Relaxed surfaces of ZrNb7 (Im-3m)

Miller indices refer to the conventional cell with roughly a = 6.7 Å. A slab's termination, or an adsorbate's site, needn't be the most stable one. Unless it was free, the lattice is the bulk crystal's, which may come from another functional.

A (110) slab (21 Nb and 3 Zr atoms), relaxed in r2SCAN with the first 8 atoms held:
24
Lattice="5.776 0 0 -1.9253 5.4457 0 0 0 26.7902" pbc="T T F"
Nb 0 0 12.216
Nb 2.888 0 12.216
Nb -0.963 2.723 12.216
Zr 1.925 2.723 12.216
Nb 0.963 1.361 14.574
Nb 3.851 1.361 14.574
Nb 0 4.084 14.574
Nb 2.888 4.084 14.574
Zr 0 0 7.391
Nb 2.888 0 7.7
Nb -0.963 2.723 7.7
Nb 1.925 2.723 7.673
Nb 0.969 1.37 9.821
Nb 2.882 4.075 9.821
Nb 3.864 1.352 9.881
Nb -0.014 4.094 9.881
Nb 2.888 0 16.933
Nb -0.963 2.723 16.933
Nb 1.925 2.723 16.921
Zr 0 0 16.973
Nb 3.841 1.368 19.142
Nb 0.009 4.078 19.142
Nb 1.032 1.459 19.203
Nb 2.819 3.986 19.203

A (211) slab (28 Nb and 4 Zr atoms), relaxed in r2SCAN:
32
Lattice="5.776 0 0 0 9.4322 0 0 0 25.8913" pbc="T T F"
Nb 0.055 2.504 7.842
Nb 2.91 2.639 7.812
Zr 3.879 0.015 8.723
Nb 0.963 4.662 8.891
Nb 3.818 4.694 8.942
Nb 0.977 0.149 9.005
Nb 1.858 7.035 10.218
Nb 4.715 7.007 10.22
Nb 4.852 2.305 10.316
Nb 1.97 2.351 10.335
Nb 2.875 9.325 11.487
Nb 5.739 9.356 11.521
Zr 5.724 4.686 11.646
Nb 2.851 4.684 11.67
Nb 0.931 7.034 12.899
Nb 3.802 7.012 12.921
Nb 0.995 2.318 12.993
Nb 3.899 2.296 12.971
Zr 1.977 9.402 14.246
Nb 4.85 9.4 14.222
Nb 1.962 4.64 14.37
Nb 4.826 4.609 14.404
Nb 2.849 7.021 15.576
Nb 5.732 7.068 15.556
Nb 0.067 2.319 15.674
Nb 2.987 2.291 15.672
Nb 0.948 4.865 16.886
Nb 3.884 9.41 16.95
Nb 0.962 9.378 17.001
Zr 3.822 4.731 17.168
Nb 1.871 7.22 18.049
Nb 4.792 7.355 18.079

A (100) slab (28 Nb and 4 Zr atoms), relaxed in r2SCAN with the first 16 atoms held:
32
Lattice="6.6696 0 0 0 6.6696 0 0 0 26.6717" pbc="T T F"
Nb 1.667 1.667 10.835
Nb 5.002 1.667 10.835
Nb 1.667 5.002 10.835
Nb 5.002 5.002 10.835
Zr 0 0 12.502
Nb 3.335 0 12.502
Nb 0 3.335 12.502
Nb 3.335 3.335 12.502
Nb 1.667 1.667 14.17
Nb 5.002 1.667 14.17
Nb 1.667 5.002 14.17
Nb 5.002 5.002 14.17
Nb 0 0 15.837
Nb 3.335 0 15.837
Nb 0 3.335 15.837
Zr 3.335 3.335 15.837
Nb 1.544 1.544 7.712
Nb 5.125 1.544 7.712
Nb 1.544 5.125 7.712
Nb 5.125 5.125 7.712
Zr 3.335 3.335 9.074
Nb 0 0 9.249
Nb 3.335 0 9.18
Nb 0 3.335 9.18
Nb 1.658 1.658 17.517
Nb 5.012 1.658 17.517
Nb 1.658 5.012 17.517
Nb 5.012 5.012 17.517
Nb 3.335 0 18.923
Nb 0 3.335 18.923
Nb 3.335 3.335 18.9
Zr 0 0 19.208

A (310) slab (35 Nb and 5 Zr atoms), relaxed in r2SCAN with the first 16 atoms held:
40
Lattice="6.6696 0 0 -3.3348 10.5455 0 0 0 24.4909" pbc="T T F"
Nb 0 2.109 10.664
Zr 3.335 2.109 10.664
Nb -1.667 7.382 10.664
Nb 1.667 7.382 10.664
Nb 1.667 0 11.718
Nb 5.002 0 11.718
Nb 0 5.273 11.718
Nb 3.335 5.273 11.718
Nb 1.667 3.164 12.773
Nb 5.002 3.164 12.773
Nb 0 8.436 12.773
Zr 3.335 8.436 12.773
Nb 0 1.055 13.827
Nb 3.335 1.055 13.827
Nb -1.667 6.327 13.827
Nb 1.667 6.327 13.827
Nb 0 3.207 7.766
Nb 3.335 3.255 7.795
Nb -1.754 8.677 7.813
Nb 1.754 8.677 7.813
Zr 0 6.406 8.385
Nb 1.627 1.158 8.523
Nb 5.042 1.158 8.523
Nb 3.335 6.491 8.611
Nb 1.656 4.226 9.612
Nb 5.014 4.226 9.612
Nb 0 9.501 9.632
Nb 3.335 9.533 9.686
Zr 0 4.211 14.941
Nb 3.335 4.267 14.871
Nb -1.659 9.523 14.886
Nb 1.659 9.523 14.886
Nb 1.708 2.034 15.898
Nb 4.962 2.034 15.898
Nb 0 7.292 15.888
Nb 3.335 7.376 15.92
Nb 0 0.054 16.671
Nb 1.79 5.39 16.767
Nb 4.879 5.39 16.767
Zr 0 10.462 16.946

A (321) slab (42 Nb and 6 Zr atoms), relaxed in r2SCAN with the first 16 atoms held:
48
Lattice="5.776 0 0 -1.9253 14.4079 0 0 0 24.8038" pbc="T T F"
Nb 1.925 5.66 11.065
Nb 4.813 5.66 11.065
Nb 0.963 12.864 11.065
Nb 3.851 12.864 11.065
Zr 0 3.087 11.956
Nb 2.888 3.087 11.956
Nb -0.963 10.291 11.956
Nb 1.925 10.291 11.956
Nb 0.963 0.515 12.848
Nb 3.851 0.515 12.848
Nb 0 7.719 12.848
Nb 2.888 7.719 12.848
Nb 0.963 5.146 13.739
Nb 3.851 5.146 13.739
Zr 0 12.35 13.739
Nb 2.888 12.35 13.739
Nb -0.815 8.613 7.711
Nb -0.069 1.54 7.807
Nb 2.779 1.76 7.808
Nb 1.94 8.614 7.763
Zr 1.925 13.437 8.286
Nb 2.835 6.211 8.376
Nb -0.013 6.259 8.381
Nb -0.982 13.509 8.599
Nb 0.965 3.703 9.207
Nb 3.811 3.709 9.27
Nb 0.033 10.773 9.327
Nb 2.89 10.801 9.342
Nb 4.799 1.039 10.196
Nb 1.926 1.078 10.239
Zr 3.866 8.229 10.217
Nb 0.974 8.226 10.256
Nb 1.937 2.512 14.56
Nb 4.818 2.517 14.616
Nb 0.944 9.764 14.556
Nb 3.82 9.777 14.559
Nb 4.8 7.177 15.443
Nb 3.842 14.345 15.545
Nb 0.971 14.315 15.573
Zr 1.903 7.219 15.672
Nb 2.889 4.447 16.233
Nb 0.001 4.508 16.253
Nb 1.954 11.802 16.411
Nb -0.964 11.76 16.456
Nb 1.016 2.07 16.949
Nb -0.04 9.448 17.004
Nb 2.879 9.644 17.121
Zr 3.948 1.91 17.251
